Relaxed structures: ZnCd2F2Br4

The Zn and Cd atoms of ZnCd2F2Br4 were arranged in different patterns on the sites that they share. All patterns used one cell of 18 atoms with 6 of these sites, and the atoms and the lattice relaxed.

ZnCd2F2Br4 (I4/mmm), relaxed in r2SCAN (VASP):
{"group": "I4/mmm", "cell": {"a": 7.943, "c": 8.519}, "sites": [["Br", "8h", 0.2224, 0.2224, 0.5], ["Cd", "4c", 0, 0.5, 0], ["F", "4d", 0, 0.5, 0.25], ["Zn", "2b", 0, 0, 0.5]]}

ZnCd2F2Br4 (I4/mmm), relaxed in PBEsol (GPAW):
{"group": "I4/mmm", "cell": {"a": 7.864, "c": 8.47}, "sites": [["Br", "8h", 0.2229, 0.2229, 0.5], ["Cd", "4c", 0, 0.5, 0], ["F", "4d", 0, 0.5, 0.25], ["Zn", "2b", 0, 0, 0.5]]}

ZnCd2F2Br4 (I4/mmm), relaxed in PBEsol+U (VASP):
{"group": "I4/mmm", "cell": {"a": 7.86, "c": 8.526}, "sites": [["Br", "8h", 0.221, 0.221, 0.5], ["Cd", "4c", 0, 0.5, 0], ["F", "4d", 0, 0.5, 0.25], ["Zn", "2b", 0, 0, 0.5]]}

ZnCd2F2Br4 (Immm), relaxed in r2SCAN (VASP):
{"group": "Immm", "cell": {"a": 7.786, "b": 7.861, "c": 8.118}, "sites": [["Br", "8n", 0.2432, 0.2396, 0.5], ["Cd", "2b", 0, 0.5, 0.5], ["Cd", "2c", 0, 0, 0.5], ["F", "4j", 0, 0.5, 0.2295], ["Zn", "2d", 0, 0.5, 0]]}

ZnCd2F2Br4 (Immm), relaxed in PBEsol (GPAW):
{"group": "Immm", "cell": {"a": 7.713, "b": 7.779, "c": 8.106}, "sites": [["Br", "8n", 0.2425, 0.2397, 0.5], ["Cd", "2b", 0, 0.5, 0.5], ["Cd", "2c", 0, 0, 0.5], ["F", "4j", 0, 0.5, 0.2299], ["Zn", "2d", 0, 0.5, 0]]}

ZnCd2F2Br4 (Immm), relaxed in PBEsol+U (VASP):
{"group": "Immm", "cell": {"a": 7.699, "b": 7.773, "c": 8.064}, "sites": [["Br", "8n", 0.2435, 0.2404, 0.5], ["Cd", "2b", 0, 0.5, 0.5], ["Cd", "2c", 0, 0, 0.5], ["F", "4j", 0, 0.5, 0.2255], ["Zn", "2d", 0, 0.5, 0]]}

ZnCd2F2Br4 (Immm), relaxed in LDA (CP2K):
{"group": "Immm", "cell": {"a": 7.612, "b": 7.734, "c": 8.016}, "sites": [["Br", "8n", 0.2466, 0.2406, 0.5], ["Cd", "2b", 0, 0.5, 0.5], ["Cd", "2c", 0, 0, 0.5], ["F", "4j", 0, 0.5, 0.2296], ["Zn", "2d", 0, 0.5, 0]]}

ZnCd2F2Br4 (P4/mmm), unstable to distortion according to a learned potential, relaxed in PBEsol (GPAW):
{"group": "P4/mmm", "cell": {"a": 7.76, "c": 8.074}, "sites": [["Br", "4j", 0.2592, 0.2592, 0], ["Br", "4k", 0.2405, 0.2405, 0.5], ["Cd", "1b", 0, 0, 0.5], ["Cd", "1c", 0.5, 0.5, 0], ["Cd", "2e", 0, 0.5, 0.5], ["F", "4i", 0, 0.5, 0.2335], ["Zn", "2f", 0, 0.5, 0]]}

ZnCd2F2Br4 (P4/mmm), unstable to distortion according to a learned potential, relaxed in PBEsol+U (VASP):
{"group": "P4/mmm", "cell": {"a": 7.754, "c": 8.02}, "sites": [["Br", "4j", 0.2584, 0.2584, 0], ["Br", "4k", 0.2412, 0.2412, 0.5], ["Cd", "1b", 0, 0, 0.5], ["Cd", "1c", 0.5, 0.5, 0], ["Cd", "2e", 0, 0.5, 0.5], ["F", "4i", 0, 0.5, 0.2294], ["Zn", "2f", 0, 0.5, 0]]}

ZnCd2F2Br4 (P4/mmm), unstable to distortion according to a learned potential, relaxed in LDA (CP2K):
{"group": "P4/mmm", "cell": {"a": 7.692, "c": 7.985}, "sites": [["Br", "4j", 0.2568, 0.2568, 0], ["Br", "4k", 0.2428, 0.2428, 0.5], ["Cd", "1b", 0, 0, 0.5], ["Cd", "1c", 0.5, 0.5, 0], ["Cd", "2e", 0, 0.5, 0.5], ["F", "4i", 0, 0.5, 0.2325], ["Zn", "2f", 0, 0.5, 0]]}

ZnCd2F2Br4 (Pmmm), unstable to distortion according to a learned potential, relaxed in PBEsol (GPAW):
{"group": "Pmmm", "cell": {"a": 7.791, "b": 7.822, "c": 8.305}, "sites": [["Br", "4y", 0.2638, 0.2579, 0], ["Br", "4z", 0.2282, 0.2216, 0.5], ["Cd", "1b", 0.5, 0, 0], ["Cd", "1e", 0, 0.5, 0], ["Cd", "1f", 0.5, 0.5, 0], ["Cd", "1g", 0, 0.5, 0.5], ["F", "2r", 0, 0.5, 0.2483], ["F", "2s", 0.5, 0, 0.2709], ["Zn", "1c", 0, 0, 0.5], ["Zn", "1d", 0.5, 0, 0.5]]}

ZnCd2F2Br4 (Pmmm), unstable to distortion according to a learned potential, relaxed in PBEsol+U (VASP):
{"group": "Pmmm", "cell": {"a": 7.792, "b": 7.813, "c": 8.326}, "sites": [["Br", "4y", 0.2637, 0.2567, 0], ["Br", "4z", 0.2264, 0.2197, 0.5], ["Cd", "1b", 0.5, 0, 0], ["Cd", "1e", 0, 0.5, 0], ["Cd", "1f", 0.5, 0.5, 0], ["Cd", "1g", 0, 0.5, 0.5], ["F", "2r", 0, 0.5, 0.2479], ["F", "2s", 0.5, 0, 0.2766], ["Zn", "1c", 0, 0, 0.5], ["Zn", "1d", 0.5, 0, 0.5]]}

ZnCd2F2Br4 (Pmmm), unstable to distortion according to a learned potential, relaxed in LDA (CP2K):
{"group": "Pmmm", "cell": {"a": 7.705, "b": 7.786, "c": 8.234}, "sites": [["Br", "4y", 0.2613, 0.2563, 0], ["Br", "4z", 0.2301, 0.221, 0.5], ["Cd", "1b", 0.5, 0, 0], ["Cd", "1e", 0, 0.5, 0], ["Cd", "1f", 0.5, 0.5, 0], ["Cd", "1g", 0, 0.5, 0.5], ["F", "2r", 0, 0.5, 0.2485], ["F", "2s", 0.5, 0, 0.2714], ["Zn", "1c", 0, 0, 0.5], ["Zn", "1d", 0.5, 0, 0.5]]}
